Relaxed crystal structures

Ca3MgTe4 (Cmmm), relaxed in r2SCAN+rVV10:
{"group": "Cmmm", "cell": {"a": 8.852, "b": 12.531, "c": 4.42}, "sites": [["Ca", "2a", 0, 0, 0], ["Ca", "4f", 0.25, 0.25, 0.5], ["Mg", "2b", 0.5, 0, 0], ["Te", "4h", 0.2634, 0, 0.5], ["Te", "4i", 0, 0.2556, 0]]}

CaPbTe2 (P4/mmm), relaxed in r2SCAN+rVV10:
{"group": "P4/mmm", "cell": {"a": 4.551, "c": 6.435}, "sites": [["Ca", "1a", 0, 0, 0], ["Pb", "1d", 0.5, 0.5, 0.5], ["Te", "1b", 0, 0, 0.5], ["Te", "1c", 0.5, 0.5, 0]]}

CaPbTe2 (R-3m), relaxed in r2SCAN+rVV10:
{"group": "R-3m", "cell": {"a": 4.543, "c": 22.483}, "sites": [["Ca", "3a", 0, 0, 0], ["Pb", "3b", 0, 0, 0.5], ["Te", "6c", 0, 0, 0.2526]]}

CaPbTe2 (I41/amd), relaxed in r2SCAN+rVV10:
{"group": "I4_1/amd", "origin": 1, "cell": {"a": 6.435, "c": 12.891}, "sites": [["Ca", "4a", 0, 0, 0], ["Pb", "4b", 0, 0, 0.5], ["Te", "8e", 0, 0, 0.2468]]}

Ca3SnTe4 (Cmmm), relaxed in r2SCAN+rVV10:
{"group": "Cmmm", "cell": {"a": 9.025, "b": 12.75, "c": 4.497}, "sites": [["Ca", "2a", 0, 0, 0], ["Ca", "4f", 0.25, 0.25, 0.5], ["Sn", "2b", 0.5, 0, 0], ["Te", "4h", 0.2489, 0, 0.5], ["Te", "4i", 0, 0.2496, 0]]}

Ca3PbTe4 (Cmmm), relaxed in r2SCAN+rVV10:
{"group": "Cmmm", "cell": {"a": 9.071, "b": 12.814, "c": 4.523}, "sites": [["Ca", "2a", 0, 0, 0], ["Ca", "4f", 0.25, 0.25, 0.5], ["Pb", "2b", 0.5, 0, 0], ["Te", "4h", 0.2446, 0, 0.5], ["Te", "4i", 0, 0.2474, 0]]}

Ca3MgTe4 (Pm-3m), relaxed in r2SCAN+rVV10:
{"group": "Pm-3m", "cell": {"a": 6.263}, "sites": [["Mg", "1a", 0, 0, 0], ["Ca", "3c", 0, 0.5, 0.5], ["Te", "1b", 0.5, 0.5, 0.5], ["Te", "3d", 0.5, 0, 0]]}
